Relaxed structures from a DFT study of interstitial H in amorphous In-Ga-Zn oxide (In:Ga:Zn = 5:1:3)

They can include metastable forms and reference structures, such as a clean host or a free molecule. Learned potentials proposed many of the starting structures, and made any amorphous part.

A periodic cell (Ga8HIn40O96Zn24, charge +1), relaxed in r2SCAN:
169
Lattice="12.9606 0 0 0 12.9606 0 0 0 12.9606" pbc="T T T"
O 10.546 2.161 0.094
In 11.375 0.165 0.24
In 6.562 4.061 0.446
O 2.03 4.781 0.447
In 2.27 6.932 0.4
Zn 8.005 11.722 0.425
O 4.545 10.322 0.62
O 0.363 0.781 0.79
Zn 11.325 3.84 0.807
O 4.75 5.111 0.843
O 6.693 7.681 0.831
O 8.943 9.917 0.843
Ga 3.63 3.567 0.947
Zn 1.084 11.853 0.94
O 10.616 5.691 1.132
O 6.489 12.75 1.211
O 5.338 2.482 1.342
O 9.806 12.335 1.343
H 3.257 0.628 1.369
O 3.136 12.629 1.423
O 11.689 9.031 1.584
Zn 3.026 9.559 1.689
O 0.686 6.761 1.793
Ga 10.415 10.508 1.932
Zn 11.728 7.063 2.051
O 3.498 7.581 2.051
Zn 5.384 11.338 2.202
O 12.556 3.419 2.296
O 7.296 4.937 2.259
In 5.403 6.449 2.306
In 1.166 4.76 2.393
Zn 9.185 5.556 2.448
In 7.821 8.794 2.38
O 1.495 10.64 2.417
Zn 0.313 1.466 2.536
O 2.804 3.355 2.588
Zn 9.575 0.714 2.7
In 6.126 1.22 2.821
O 11.889 11.351 2.828
O 11.351 1.289 3.335
O 8.108 1.819 3.272
O 3.95 10.298 3.327
O 6.756 10.44 3.336
O 8.842 7.178 3.442
In 12.873 9.535 3.448
O 9.464 9.895 3.428
Zn 7.431 3.684 3.734
O 6.202 7.776 3.69
In 2.787 12.06 3.652
O 4.935 12.81 3.742
O 1.225 0.577 3.939
Ga 11.541 3.053 3.87
O 10.123 4.205 3.864
In 2.619 7.205 3.916
O 11.716 7.626 3.956
O 4.31 5.697 4.117
In 3.994 3.632 4.31
O 1.312 5.604 4.27
O 5.83 2.682 4.425
O 9.544 12.6 4.483
In 11.606 12.334 4.598
In 5.226 9.412 4.672
O 1.162 8.433 4.775
In 8.203 11.029 4.787
In 10.05 8.434 4.88
Zn 8.478 1.099 5.175
In 7.486 6.898 5.179
O 12.706 2.949 5.279
O 11.551 10.106 5.341
O 7.537 4.777 5.367
Ga 0.93 1.495 5.54
O 2.423 2.983 5.467
Zn 12.719 7.088 5.547
O 3.778 8.1 5.504
O 8.033 9.023 5.536
O 3.125 12.285 5.697
In 9.645 4.635 5.818
In 5.159 12.6 5.88
O 7.29 12.658 5.9
In 1.113 4.531 6.039
O 12.517 0.211 6.211
O 9.457 6.755 6.25
O 8.653 2.539 6.345
In 4.436 6.186 6.327
O 12.185 5.447 6.435
O 5.537 10.502 6.464
O 4.654 4.123 6.604
In 6.518 3.138 6.676
O 6.216 7.081 6.833
In 2.098 8.587 6.809
O 1.208 10.52 6.751
O 2.365 6.245 6.87
Ga 12.438 9.998 6.962
O 5.183 1.396 7.094
O 1.805 1.37 7.2
Zn 3.508 2.507 7.156
Zn 7.243 9.581 7.222
O 12.908 8.216 7.365
O 8.808 10.727 7.447
In 1.984 12.239 7.477
O 9.929 4.397 7.835
Zn 8.031 12.458 7.782
Zn 11.685 0.039 7.984
O 1.131 4.097 8.243
In 11.991 4.53 8.335
O 11.596 10.988 8.262
In 9.281 2.437 8.424
In 9.567 6.525 8.405
O 9.719 0.376 8.517
O 3.168 8.958 8.535
O 3.695 12.094 8.632
O 7.157 2.848 8.71
O 10.407 8.396 8.722
Ga 9.982 10.167 8.722
In 4.748 10.325 8.661
O 11.853 2.489 8.878
In 2.373 5.725 8.916
O 6.478 9.195 8.916
In 6.268 7.156 8.96
O 6.536 12.284 8.992
O 0.532 12.912 9.018
In 1.132 2.044 9.072
O 4.438 6.196 9.146
In 4.967 0.716 9.161
O 3.426 2.185 9.267
O 7.846 5.862 9.302
O 11.25 5.995 9.648
In 12.36 7.96 9.557
O 1.29 7.148 9.9
In 7.442 4.036 10.431
Zn 9.758 12.572 10.39
O 9.424 2.917 10.496
O 0.454 9.748 10.469
O 9.762 10.643 10.469
In 2.419 8.806 10.57
In 0.12 11.787 10.703
O 2.747 4.835 10.789
O 4.144 10.08 10.836
Zn 6.887 11.892 10.831
Zn 3.847 3.177 10.86
In 11.495 2.535 10.996
Ga 4.475 5.927 11.034
O 11.477 0.334 11.08
O 0.732 2.47 11.095
O 5.438 4.348 11.211
O 6.134 7.207 11.162
O 5.162 0.091 11.311
O 12.034 7.674 11.676
O 8.4 12.88 11.746
Zn 1.08 4.335 11.751
O 9.142 7.609 11.79
Zn 8.91 9.542 11.803
In 10.697 6.156 11.869
O 3.67 7.386 11.862
O 7.047 10.327 11.928
O 1.86 12.348 11.876
O 12.012 4.429 11.973
Zn 8.838 1.786 12.106
O 7.094 2.493 12.14
In 5.435 8.966 12.201
In 3.795 11.715 12.172
O 8.055 5.096 12.276
Ga 7.574 6.86 12.289
Zn 1.693 1.311 12.352
O 3.32 2.329 12.558
In 12.745 9.239 12.708
Zn 5.815 1.157 12.793
O 12.409 11.29 12.754
O 1.843 8.988 12.896

A periodic cell (Ga8HIn40O96Zn24, charge +1), relaxed in HSE06:
169
Lattice="12.9606 0 0 0 12.9606 0 0 0 12.9606" pbc="T T T"
O 10.562 2.159 0.072
In 11.383 0.165 0.215
O 2.04 4.794 0.445
In 2.277 6.933 0.419
Zn 8.024 11.736 0.426
In 6.561 4.056 0.45
O 4.531 10.318 0.598
O 0.353 0.775 0.799
Zn 11.334 3.844 0.799
O 6.695 7.681 0.841
Ga 3.637 3.571 0.947
O 4.766 5.105 0.866
O 8.943 9.932 0.852
Zn 1.088 11.857 0.953
O 10.617 5.697 1.132
O 6.494 12.75 1.215
O 5.342 2.477 1.333
O 9.841 12.344 1.344
H 3.253 0.623 1.394
O 3.127 12.63 1.453
O 11.702 9.045 1.582
Zn 3.024 9.562 1.695
O 0.685 6.732 1.789
Ga 10.422 10.512 1.938
Zn 11.741 7.073 2.054
O 3.491 7.577 2.07
Zn 5.381 11.341 2.193
O 12.553 3.425 2.306
O 7.307 4.923 2.251
In 5.404 6.454 2.312
In 1.171 4.747 2.385
In 7.824 8.793 2.37
O 1.491 10.637 2.433
Zn 9.186 5.561 2.454
Zn 0.282 1.445 2.55
O 2.816 3.372 2.585
Zn 9.58 0.717 2.71
In 6.108 1.224 2.814
O 11.884 11.34 2.864
O 8.085 1.804 3.273
O 3.954 10.315 3.322
O 6.752 10.417 3.32
O 11.342 1.302 3.366
O 8.829 7.19 3.441
O 9.459 9.894 3.423
In 12.874 9.54 3.459
Zn 7.393 3.681 3.731
O 6.198 7.772 3.699
In 2.792 12.07 3.656
O 4.95 12.81 3.75
O 1.249 0.595 3.943
Ga 11.551 3.066 3.887
O 10.131 4.207 3.894
In 2.619 7.189 3.926
O 11.709 7.644 3.965
O 4.32 5.694 4.123
In 3.98 3.641 4.31
O 1.351 5.576 4.256
O 5.8 2.684 4.411
O 9.524 12.591 4.483
In 11.571 12.32 4.618
In 5.209 9.406 4.655
O 1.163 8.423 4.767
In 8.183 11.023 4.756
In 10.04 8.438 4.869
Zn 8.435 1.091 5.166
In 7.485 6.914 5.185
O 12.726 2.958 5.281
O 7.511 4.791 5.356
O 11.547 10.102 5.352
Ga 0.922 1.494 5.541
O 2.438 2.99 5.484
O 3.768 8.1 5.495
O 8.05 9.034 5.539
Zn 12.71 7.103 5.56
O 3.134 12.286 5.693
In 9.579 4.619 5.817
In 5.16 12.593 5.878
O 7.285 12.623 5.897
In 1.136 4.536 6.04
O 12.499 0.213 6.198
O 9.453 6.744 6.247
O 8.602 2.533 6.347
In 4.441 6.184 6.313
O 5.519 10.49 6.44
O 12.247 5.462 6.458
O 4.661 4.129 6.616
In 6.498 3.14 6.691
O 6.212 7.065 6.831
In 2.09 8.59 6.795
O 1.214 10.526 6.75
O 2.386 6.246 6.869
Ga 12.444 10.008 6.963
O 5.187 1.384 7.096
O 1.793 1.361 7.198
Zn 3.511 2.5 7.161
Zn 7.227 9.608 7.217
O 12.917 8.235 7.369
O 8.797 10.714 7.493
In 1.993 12.24 7.466
O 9.956 4.381 7.806
Zn 8.044 12.457 7.782
Zn 11.694 0.034 7.986
O 1.153 4.099 8.244
In 12.01 4.531 8.322
O 11.59 10.986 8.257
In 9.259 2.452 8.423
In 9.588 6.513 8.394
O 9.725 0.405 8.514
O 3.125 8.943 8.533
In 4.702 10.274 8.643
O 3.706 12.06 8.607
O 7.172 2.91 8.706
O 10.419 8.382 8.727
Ga 9.991 10.151 8.736
O 11.887 2.512 8.893
In 2.377 5.737 8.908
O 6.43 9.181 8.892
In 6.273 7.147 8.956
O 6.562 12.338 9.008
O 0.552 12.905 9.021
In 1.132 2.046 9.07
In 4.95 0.681 9.156
O 4.436 6.22 9.153
O 3.433 2.154 9.273
O 7.866 5.887 9.302
O 11.261 5.989 9.632
In 12.366 7.958 9.551
O 1.282 7.139 9.898
In 7.437 4.058 10.435
Zn 9.773 12.566 10.386
O 9.431 2.925 10.483
O 0.465 9.755 10.47
O 9.76 10.637 10.474
In 2.404 8.785 10.578
In 0.152 11.79 10.709
O 2.751 4.839 10.769
O 4.12 10.058 10.827
Zn 6.896 11.893 10.832
Zn 3.844 3.181 10.853
In 11.5 2.541 10.988
Ga 4.466 5.931 11.028
O 11.495 0.331 11.071
O 0.734 2.466 11.092
O 5.433 4.359 11.203
O 6.135 7.223 11.165
O 5.149 0.076 11.317
Zn 1.095 4.329 11.748
O 12.017 7.704 11.659
O 8.415 12.883 11.746
O 9.147 7.592 11.821
Zn 8.909 9.533 11.81
In 10.72 6.171 11.871
O 3.663 7.377 11.872
O 7.042 10.316 11.918
O 1.877 12.35 11.886
O 12.009 4.437 11.964
Zn 8.841 1.798 12.083
O 7.097 2.503 12.142
In 3.795 11.695 12.148
In 5.433 8.972 12.184
O 8.019 5.097 12.272
Ga 7.566 6.861 12.294
Zn 1.692 1.314 12.362
O 3.309 2.348 12.559
In 12.745 9.245 12.704
O 12.427 11.291 12.748
Zn 5.834 1.149 12.786
O 1.826 8.963 12.897

A periodic cell (Ga8In40O96Zn24), relaxed in r2SCAN:
168
Lattice="12.9606 0 0 0 12.9606 0 0 0 12.9606" pbc="T T T"
O 10.485 2.228 0.077
In 6.569 4.047 0.438
O 2.066 4.774 0.432
In 2.274 6.943 0.396
Zn 8.007 11.735 0.412
In 11.505 0.369 0.51
O 4.523 10.354 0.643
Zn 11.229 3.922 0.729
O 6.686 7.686 0.818
O 8.935 9.925 0.829
O 0.484 0.963 0.89
Ga 3.649 3.531 0.889
O 4.748 5.079 0.86
O 10.531 5.775 1.051
O 6.466 12.74 1.21
O 5.334 2.481 1.323
Zn 0.972 11.838 1.307
O 9.828 12.336 1.303
O 11.669 9.021 1.572
Zn 3.026 9.535 1.713
O 2.786 12.655 1.658
O 0.692 6.768 1.783
Ga 10.426 10.519 1.907
Zn 11.716 7.043 1.99
O 3.522 7.548 2.041
O 12.426 3.653 2.179
O 7.296 4.916 2.249
Zn 5.421 11.304 2.244
Zn 1.779 1.362 2.314
In 1.127 4.748 2.316
In 5.443 6.438 2.288
In 7.841 8.794 2.374
O 2.733 3.111 2.495
Zn 9.209 5.496 2.471
O 1.477 10.4 2.614
Zn 9.406 0.671 2.666
In 6.021 1.2 2.825
O 11.948 11.33 2.77
O 11.213 1.3 3.051
O 7.998 1.775 3.306
O 4.021 10.207 3.338
O 8.832 7.141 3.422
O 9.501 9.859 3.406
O 6.819 10.438 3.372
In 12.81 9.425 3.521
Ga 11.578 2.985 3.654
Zn 7.35 3.652 3.719
O 6.237 7.767 3.675
In 2.796 11.907 3.723
O 10.093 4.126 3.813
O 4.953 12.727 3.775
In 2.674 7.182 3.919
O 11.723 7.487 3.929
O 1.138 0.474 3.961
O 4.429 5.686 4.11
O 1.676 5.368 4.178
In 3.901 3.685 4.288
In 11.755 12.618 4.329
O 5.719 2.687 4.392
O 9.618 12.59 4.473
In 5.3 9.377 4.703
O 1.146 8.257 4.843
In 10.047 8.341 4.838
In 8.313 11.001 4.828
O 12.687 2.931 5.135
Zn 8.508 1.055 5.177
In 7.484 6.843 5.165
O 11.535 9.893 5.301
O 2.401 2.906 5.445
O 7.515 4.722 5.363
Ga 0.896 1.488 5.514
O 3.808 8.079 5.519
O 8.044 8.979 5.54
Zn 12.648 7.113 5.649
O 3.15 12.229 5.736
In 9.64 4.529 5.769
In 5.187 12.562 5.904
O 7.323 12.624 5.916
In 1.092 4.497 5.981
O 12.443 0.239 6.157
O 9.464 6.673 6.204
O 8.646 2.501 6.346
O 12.208 5.416 6.414
In 4.435 6.164 6.368
O 5.544 10.473 6.492
O 4.611 4.098 6.607
In 6.488 3.111 6.667
O 1.171 10.508 6.657
O 2.343 6.226 6.85
O 6.233 7.051 6.83
In 2.098 8.578 6.801
Ga 12.406 9.97 6.908
O 5.177 1.369 7.101
Zn 3.484 2.457 7.136
O 1.759 1.334 7.188
Zn 7.24 9.554 7.221
O 12.904 8.214 7.414
O 8.781 10.725 7.437
In 1.937 12.202 7.476
O 9.942 4.375 7.799
Zn 8.015 12.453 7.819
Zn 11.633 12.941 7.92
O 1.12 4.078 8.208
O 11.556 10.953 8.184
In 11.991 4.527 8.339
In 9.288 2.419 8.424
In 9.562 6.5 8.354
O 3.126 8.999 8.537
O 9.709 0.35 8.566
O 3.656 12.074 8.615
O 7.161 2.853 8.688
O 10.364 8.386 8.697
Ga 9.959 10.162 8.708
In 4.743 10.328 8.682
O 11.825 2.496 8.889
In 2.318 5.747 8.898
O 6.468 9.184 8.919
In 6.277 7.148 8.958
O 6.482 12.252 8.986
O 0.441 12.892 8.99
In 1.094 2.012 9.064
O 4.406 6.231 9.097
In 4.904 0.683 9.183
O 3.396 2.18 9.228
O 7.851 5.852 9.286
O 11.249 6.023 9.613
In 12.332 8.017 9.566
O 1.265 7.182 9.912
In 7.431 4.028 10.414
O 9.406 2.918 10.486
O 0.428 9.824 10.51
O 9.791 10.635 10.464
Zn 9.825 12.564 10.482
In 2.389 8.849 10.579
Zn 3.841 3.209 10.783
O 2.726 4.863 10.757
In 0.147 11.886 10.8
Zn 6.845 11.897 10.839
O 4.118 10.102 10.859
In 11.484 2.534 11.012
Ga 4.453 5.951 10.991
O 0.723 2.489 11.079
O 6.109 7.217 11.148
O 11.489 0.356 11.246
O 5.419 4.375 11.16
O 5.14 0.06 11.322
O 1.979 12.53 11.597
Zn 1.071 4.337 11.738
O 9.101 7.619 11.727
O 11.984 7.767 11.671
O 8.359 12.872 11.723
In 10.686 6.208 11.819
Zn 8.897 9.55 11.788
O 12.003 4.478 11.914
O 3.658 7.395 11.85
O 7.035 10.317 11.915
Zn 8.815 1.767 12.084
O 7.065 2.487 12.112
In 5.412 8.988 12.196
In 3.72 11.74 12.244
O 8.02 5.099 12.255
Ga 7.553 6.864 12.27
Zn 1.72 1.329 12.362
O 3.363 2.356 12.468
In 12.755 9.313 12.723
Zn 5.768 1.157 12.783
O 1.85 9 12.897
O 12.557 11.395 12.896

A periodic cell (Ga8In40O96Zn24), relaxed in HSE06:
168
Lattice="12.9606 0 0 0 12.9606 0 0 0 12.9606" pbc="T T T"
O 10.512 2.214 0.051
In 11.511 0.343 0.442
In 6.558 4.043 0.442
O 2.069 4.787 0.436
In 2.289 6.942 0.412
Zn 8.025 11.748 0.412
O 4.5 10.367 0.596
Zn 11.256 3.91 0.729
O 6.688 7.685 0.824
O 8.931 9.946 0.84
O 0.458 0.961 0.896
Ga 3.645 3.525 0.898
O 4.751 5.067 0.888
O 10.541 5.771 1.052
O 6.472 12.741 1.208
O 5.329 2.473 1.313
Zn 0.995 11.852 1.301
O 9.863 12.351 1.306
O 11.676 9.04 1.563
Zn 3.017 9.552 1.703
O 0.698 6.761 1.775
O 2.752 12.703 1.755
Ga 10.431 10.526 1.918
Zn 11.727 7.057 1.989
O 3.518 7.553 2.056
O 12.425 3.676 2.211
O 7.296 4.91 2.241
Zn 5.407 11.316 2.227
In 1.128 4.758 2.313
In 5.436 6.436 2.297
Zn 1.726 1.376 2.358
In 7.842 8.787 2.366
O 2.718 3.126 2.499
Zn 9.208 5.504 2.475
O 1.464 10.399 2.619
Zn 9.426 0.698 2.664
In 6.01 1.205 2.814
O 11.928 11.321 2.826
O 11.191 1.354 3.126
O 7.978 1.773 3.299
O 4.018 10.233 3.319
O 6.809 10.413 3.342
O 8.815 7.15 3.426
O 9.495 9.849 3.399
In 12.799 9.441 3.535
Ga 11.58 3.033 3.697
Zn 7.313 3.656 3.717
O 6.224 7.756 3.684
In 2.784 11.917 3.737
O 10.094 4.16 3.848
O 4.982 12.728 3.779
In 2.655 7.182 3.915
O 11.712 7.506 3.925
O 1.101 0.49 4.008
O 4.408 5.672 4.106
O 1.66 5.381 4.173
In 3.884 3.677 4.281
In 11.742 12.662 4.331
O 5.688 2.69 4.369
O 9.601 12.584 4.457
In 5.277 9.375 4.671
O 1.143 8.267 4.837
In 10.037 8.343 4.833
In 8.295 10.999 4.774
Zn 8.48 1.047 5.162
O 12.691 2.97 5.17
In 7.481 6.862 5.173
O 11.532 9.842 5.332
O 7.485 4.737 5.356
Ga 0.862 1.508 5.545
O 2.404 2.928 5.465
O 3.794 8.08 5.494
O 8.052 8.996 5.531
Zn 12.639 7.136 5.648
O 3.166 12.229 5.734
In 9.571 4.527 5.778
In 5.2 12.557 5.887
O 7.329 12.586 5.907
In 1.112 4.521 5.989
O 12.401 0.269 6.165
O 9.448 6.671 6.215
O 8.591 2.494 6.348
In 4.437 6.158 6.324
O 12.262 5.451 6.451
O 5.525 10.462 6.459
O 4.624 4.103 6.618
In 6.473 3.118 6.682
O 1.174 10.521 6.662
O 6.218 7.031 6.822
In 2.09 8.581 6.783
O 2.373 6.224 6.851
Ga 12.413 9.973 6.923
O 5.184 1.357 7.089
Zn 3.489 2.458 7.139
O 1.756 1.329 7.192
Zn 7.233 9.581 7.206
O 12.927 8.229 7.431
O 8.782 10.7 7.491
In 1.955 12.207 7.469
O 9.963 4.357 7.776
Zn 8.039 12.442 7.809
Zn 11.639 12.935 7.932
O 1.139 4.08 8.214
O 11.558 10.95 8.198
In 12.008 4.524 8.326
In 9.263 2.431 8.422
In 9.582 6.488 8.358
O 3.094 8.979 8.522
O 9.711 0.378 8.563
In 4.71 10.277 8.636
O 3.662 12.039 8.619
O 7.166 2.9 8.69
O 10.386 8.366 8.714
Ga 9.975 10.138 8.731
O 11.861 2.514 8.903
In 2.335 5.745 8.89
In 6.275 7.132 8.947
O 6.427 9.161 8.881
O 6.507 12.281 8.981
O 0.474 12.884 8.998
In 1.098 2.014 9.065
O 4.409 6.242 9.118
In 4.907 0.653 9.157
O 3.416 2.149 9.231
O 7.864 5.869 9.283
O 11.258 6.005 9.608
In 12.348 7.997 9.563
O 1.269 7.161 9.909
In 7.428 4.044 10.422
O 9.414 2.924 10.473
O 0.451 9.817 10.51
O 9.792 10.626 10.477
Zn 9.835 12.554 10.47
In 2.384 8.812 10.575
O 2.734 4.859 10.744
Zn 3.84 3.203 10.782
O 4.121 10.047 10.82
In 0.177 11.871 10.792
Zn 6.872 11.889 10.821
In 11.494 2.538 11.001
Ga 4.452 5.945 10.992
O 0.729 2.473 11.079
O 6.119 7.224 11.148
O 11.511 0.343 11.214
O 5.421 4.375 11.162
O 5.149 0.059 11.302
Zn 1.091 4.32 11.738
O 11.99 7.78 11.66
O 1.981 12.494 11.66
O 8.375 12.874 11.721
In 10.718 6.216 11.831
O 9.116 7.599 11.765
Zn 8.899 9.537 11.803
O 12.006 4.475 11.912
O 3.664 7.381 11.863
O 7.029 10.304 11.9
Zn 8.822 1.779 12.064
O 7.073 2.494 12.123
In 3.756 11.693 12.123
In 5.419 8.978 12.187
O 7.988 5.094 12.256
Ga 7.552 6.86 12.273
Zn 1.721 1.317 12.381
O 3.344 2.37 12.473
In 12.766 9.311 12.723
Zn 5.792 1.143 12.776
O 1.844 8.974 12.887
O 12.573 11.386 12.887

A periodic cell (Ga8HIn40O96Zn24, charge +1), relaxed in r2SCAN:
169
Lattice="12.9606 0 0 0 12.9606 0 0 0 12.9606" pbc="T T T"
O 10.517 2.209 0.103
In 11.425 0.289 0.344
In 2.268 6.972 0.391
Zn 8.016 11.718 0.407
In 6.514 4.038 0.451
O 2.015 4.819 0.462
O 4.55 10.305 0.622
Zn 11.312 3.868 0.8
O 6.683 7.67 0.836
O 8.943 9.914 0.828
O 0.455 0.802 0.913
Ga 3.571 3.545 0.944
O 4.702 5.067 0.905
O 10.598 5.707 1.12
O 6.502 12.738 1.225
O 5.273 2.447 1.347
O 9.818 12.338 1.323
H 3.351 0.57 1.354
O 3.153 12.585 1.411
Zn 0.674 11.855 1.455
O 11.693 9.06 1.583
Zn 3.029 9.564 1.699
O 0.644 6.847 1.755
Ga 10.417 10.521 1.901
Zn 11.67 7.103 2.016
O 3.494 7.572 2.058
O 12.6 3.423 2.24
Zn 5.408 11.31 2.198
O 7.279 4.921 2.253
In 5.412 6.444 2.303
Zn 1.014 1.833 2.449
In 1.081 4.879 2.353
In 7.834 8.788 2.368
O 2.626 3.192 2.542
Zn 9.18 5.516 2.456
O 1.513 10.564 2.582
Zn 9.49 0.703 2.683
In 6.092 1.203 2.83
O 11.959 11.376 2.75
O 11.269 1.266 3.236
O 8.058 1.81 3.295
O 3.99 10.273 3.329
O 6.784 10.423 3.342
O 8.847 7.167 3.421
O 9.495 9.896 3.411
In 12.853 9.476 3.511
Zn 7.38 3.672 3.731
O 6.213 7.756 3.698
In 2.833 12.033 3.688
Ga 11.568 2.973 3.773
O 10.17 4.182 3.825
O 4.943 12.778 3.771
O 1.248 0.579 3.892
In 2.657 7.202 3.94
O 11.721 7.583 3.95
O 4.317 5.662 4.1
O 1.403 5.552 4.244
In 3.937 3.621 4.274
O 5.768 2.684 4.4
In 11.645 12.453 4.471
O 9.556 12.581 4.481
In 5.258 9.394 4.682
O 1.162 8.358 4.823
In 8.23 11.015 4.804
In 10.05 8.41 4.857
Zn 8.491 1.078 5.185
O 12.723 2.917 5.203
In 7.498 6.87 5.176
O 11.577 10.082 5.271
O 7.552 4.75 5.358
Ga 0.938 1.468 5.523
O 2.421 2.952 5.458
O 3.804 8.082 5.522
O 8.046 9.003 5.535
Zn 12.697 7.083 5.591
O 3.121 12.3 5.72
In 9.676 4.593 5.782
In 5.162 12.588 5.922
O 7.295 12.647 5.91
In 1.101 4.501 6.02
O 12.528 0.187 6.165
O 9.474 6.726 6.221
O 8.656 2.524 6.348
In 4.438 6.16 6.349
O 12.186 5.415 6.415
O 5.543 10.487 6.47
O 4.645 4.104 6.608
In 6.515 3.129 6.688
O 1.213 10.505 6.732
O 6.231 7.049 6.834
In 2.1 8.572 6.822
O 2.353 6.23 6.862
Ga 12.434 9.997 6.909
O 5.188 1.392 7.12
O 1.787 1.369 7.202
Zn 3.505 2.49 7.164
Zn 7.24 9.565 7.221
O 12.883 8.218 7.368
O 8.785 10.729 7.443
In 1.952 12.232 7.486
O 9.932 4.398 7.814
Zn 8.016 12.46 7.804
Zn 11.653 0 7.934
O 1.121 4.089 8.235
O 11.566 10.965 8.191
In 11.989 4.541 8.34
In 9.292 2.438 8.429
In 9.556 6.511 8.382
O 9.717 0.367 8.534
O 3.169 8.958 8.538
O 3.694 12.083 8.583
O 7.171 2.864 8.712
O 10.372 8.388 8.721
Ga 9.968 10.164 8.709
In 4.752 10.325 8.675
O 11.827 2.509 8.884
In 2.343 5.734 8.914
O 6.474 9.181 8.917
In 6.267 7.145 8.962
O 6.506 12.271 8.996
O 0.454 12.911 8.982
In 1.105 2.027 9.082
O 4.424 6.189 9.127
In 4.923 0.694 9.197
O 3.402 2.183 9.268
O 7.848 5.86 9.314
O 11.248 6.012 9.64
In 12.336 7.997 9.557
O 1.271 7.18 9.886
In 7.426 4.035 10.44
Zn 9.788 12.568 10.427
O 9.407 2.922 10.505
O 0.435 9.794 10.494
O 9.796 10.639 10.465
In 2.405 8.836 10.562
In 0.139 11.851 10.75
O 2.725 4.85 10.786
O 4.129 10.095 10.842
Zn 6.857 11.894 10.842
Zn 3.822 3.183 10.852
In 11.478 2.556 10.998
Ga 4.455 5.933 11.016
O 0.704 2.476 11.106
O 11.478 0.363 11.158
O 5.411 4.352 11.225
O 6.117 7.203 11.163
O 5.14 0.058 11.335
O 1.958 12.496 11.566
O 12.01 7.731 11.678
O 8.382 12.88 11.733
Zn 1.076 4.33 11.756
O 3.653 7.393 11.845
O 9.124 7.597 11.791
Zn 8.914 9.534 11.782
In 10.706 6.182 11.853
O 7.057 10.314 11.912
O 12.01 4.457 11.969
Zn 8.82 1.781 12.1
O 7.069 2.478 12.154
In 5.43 8.979 12.182
In 3.713 11.712 12.225
Zn 1.677 1.267 12.35
O 8.006 5.08 12.289
Ga 7.557 6.848 12.292
O 3.266 2.354 12.54
In 12.76 9.296 12.7
Zn 5.811 1.123 12.799
O 12.463 11.364 12.832
O 1.856 9.031 12.911
